Relaxed point defects in InTi4Se8 (R-3m)

Each is one defect in a periodic cell, named by the atoms that it adds and removes. Nearby atoms may have rearranged, and its site needn't be the most stable one. Unless it was free, the lattice is the bulk crystal's, which may come from another functional.

One Ti vacancy (In4Se32Ti15), relaxed in r2SCAN+rVV10:
51
Lattice="-7.1278 -4.1152 7.0586 0 8.2304 7.0586 -7.1278 4.1152 -7.0586" pbc="T T T"
Se -8.921 3.08 -5.057
Se -5.334 3.08 -5.057
Se -7.128 6.186 -5.057
Ti -3.564 2.058 -3.529
Se -7.128 4.115 -2.021
In -7.128 0 0
In 0 0 0
In -3.564 6.173 0
Se -8.919 -1.037 2.012
Se -5.336 -1.037 2.012
Se -7.128 2.033 1.958
Se -10.682 2.063 2.007
Se -3.574 2.063 2.007
Se -12.485 5.14 2.012
Se -1.77 5.14 2.012
Se -8.931 5.157 1.958
Se -5.324 5.157 1.958
Se -10.694 8.243 2.012
Se -7.128 8.219 2.007
Se -3.562 8.243 2.012
Ti -3.564 -2.058 3.529
Ti -7.128 -2.044 3.526
Ti -12.462 1.036 3.533
Ti -1.794 1.036 3.533
Ti -8.865 1.106 3.529
Ti -5.39 1.106 3.529
Ti -10.603 4.115 3.529
Ti -3.653 4.115 3.529
Ti 0 4.115 3.529
Ti -8.865 7.125 3.529
Ti -5.39 7.125 3.529
Ti -12.462 7.195 3.526
Ti -1.794 7.195 3.526
Ti -7.128 10.274 3.533
Se -10.694 -0.012 5.046
Se -3.562 -0.012 5.046
Se -12.485 3.091 5.046
Se -1.77 3.091 5.046
Se -8.919 9.267 5.046
Se -5.336 9.267 5.046
Se -7.128 0.011 5.052
Se -8.931 3.074 5.1
Se -5.324 3.074 5.1
Se -10.682 6.167 5.052
Se -7.128 6.198 5.1
Se -3.574 6.167 5.052
In -3.564 2.058 7.059
Se -7.128 4.115 9.079
Se -7.128 2.045 12.115
Se -8.921 5.151 12.115
Se -5.334 5.151 12.115

One Se vacancy (In4Se31Ti16, net moment 1.6 μB), relaxed in r2SCAN+rVV10:
51
Lattice="-7.1278 -4.1152 7.0586 0 8.2304 7.0586 -7.1278 4.1152 -7.0586" pbc="T T T"
In -7.128 4.115 -6.978
Se -8.874 3.107 -4.918
Se -5.381 3.107 -4.918
Se -7.128 6.132 -4.918
Se -10.538 2.146 1.886
Se -3.718 2.146 1.886
Se -7.128 8.053 1.886
Se -8.898 -1.038 2.005
Se -5.358 -1.038 2.005
Se -7.128 2.085 1.981
Se -8.886 5.131 1.981
Se -5.369 5.131 1.981
Se -12.475 5.159 2.005
Se -1.78 5.159 2.005
Se -10.705 8.225 2.005
Se -3.55 8.225 2.005
Ti -12.142 1.22 3.331
Ti -2.114 1.22 3.331
Ti -7.128 9.905 3.331
Ti -8.795 1.023 3.561
Ti -5.46 1.023 3.561
Ti -7.128 4.115 3.577
Ti -10.64 4.217 3.561
Ti -3.616 4.217 3.561
Ti -8.972 7.106 3.561
Ti -5.283 7.106 3.561
Se -10.739 0.017 5.016
Se -3.516 0.017 5.016
Se -12.483 3.037 5.016
Se -1.773 3.037 5.016
Se -8.871 9.292 5.016
Se -5.384 9.292 5.016
Se -7.128 -0.026 5.128
Se -8.889 3.099 5.08
Se -5.367 3.099 5.08
Se -7.128 6.149 5.08
Se -10.715 6.186 5.128
Se -3.541 6.186 5.128
In -10.694 2.056 7.042
In -3.561 2.056 7.042
In -7.128 8.234 7.042
Se -7.128 4.115 9.079
Ti -7.128 0.106 10.59
Ti -8.889 3.098 10.612
Ti -5.366 3.098 10.612
Ti -10.6 6.12 10.59
Ti -7.128 6.149 10.612
Ti -3.656 6.12 10.59
Se -7.128 2.057 12.173
Se -8.911 5.145 12.173
Se -5.345 5.145 12.173

One In vacancy (In3Se32Ti16), relaxed in r2SCAN+rVV10:
51
Lattice="-7.1278 -4.1152 7.0586 0 8.2304 7.0586 -7.1278 4.1152 -7.0586" pbc="T T T"
Se -8.922 3.079 -5.089
Se -5.333 3.079 -5.089
Se -7.128 6.187 -5.089
Ti -3.564 2.058 -3.529
Se -7.128 4.115 -2.038
In -7.128 0 0
In -3.564 6.173 0
Se -8.908 -1.042 2.012
Se -5.347 -1.042 2.012
Se -10.683 2.063 1.999
Se -7.128 2.061 2.001
Se -3.573 2.063 1.999
Se -8.907 5.142 2.001
Se -5.349 5.142 2.001
Se -12.485 5.152 2.012
Se -1.771 5.152 2.012
Se -10.704 8.236 2.012
Se -7.128 8.22 1.999
Se -3.552 8.236 2.012
Ti -3.564 -2.058 3.529
Ti -12.498 1.015 3.461
Ti -8.915 1.019 3.529
Ti -5.34 1.019 3.529
Ti -1.757 1.015 3.461
Ti -10.703 4.115 3.529
Ti -7.128 4.115 3.529
Ti -3.553 4.115 3.529
Ti 0 4.115 3.529
Ti -8.915 7.211 3.529
Ti -5.34 7.211 3.529
Ti -7.128 10.316 3.461
Ti -7.128 -2.086 3.597
Ti -12.498 7.216 3.597
Ti -1.757 7.216 3.597
Se -10.704 -0.006 5.046
Se -3.552 -0.006 5.046
Se -12.485 3.079 5.046
Se -1.771 3.079 5.046
Se -8.908 9.273 5.046
Se -5.347 9.273 5.046
Se -7.128 0.01 5.06
Se -8.907 3.088 5.058
Se -5.349 3.088 5.058
Se -10.683 6.168 5.06
Se -7.128 6.169 5.058
Se -3.573 6.168 5.06
In -3.564 2.058 7.059
Se -7.128 4.115 9.096
Se -7.128 2.043 12.148
Se -8.922 5.151 12.148
Se -5.333 5.151 12.148
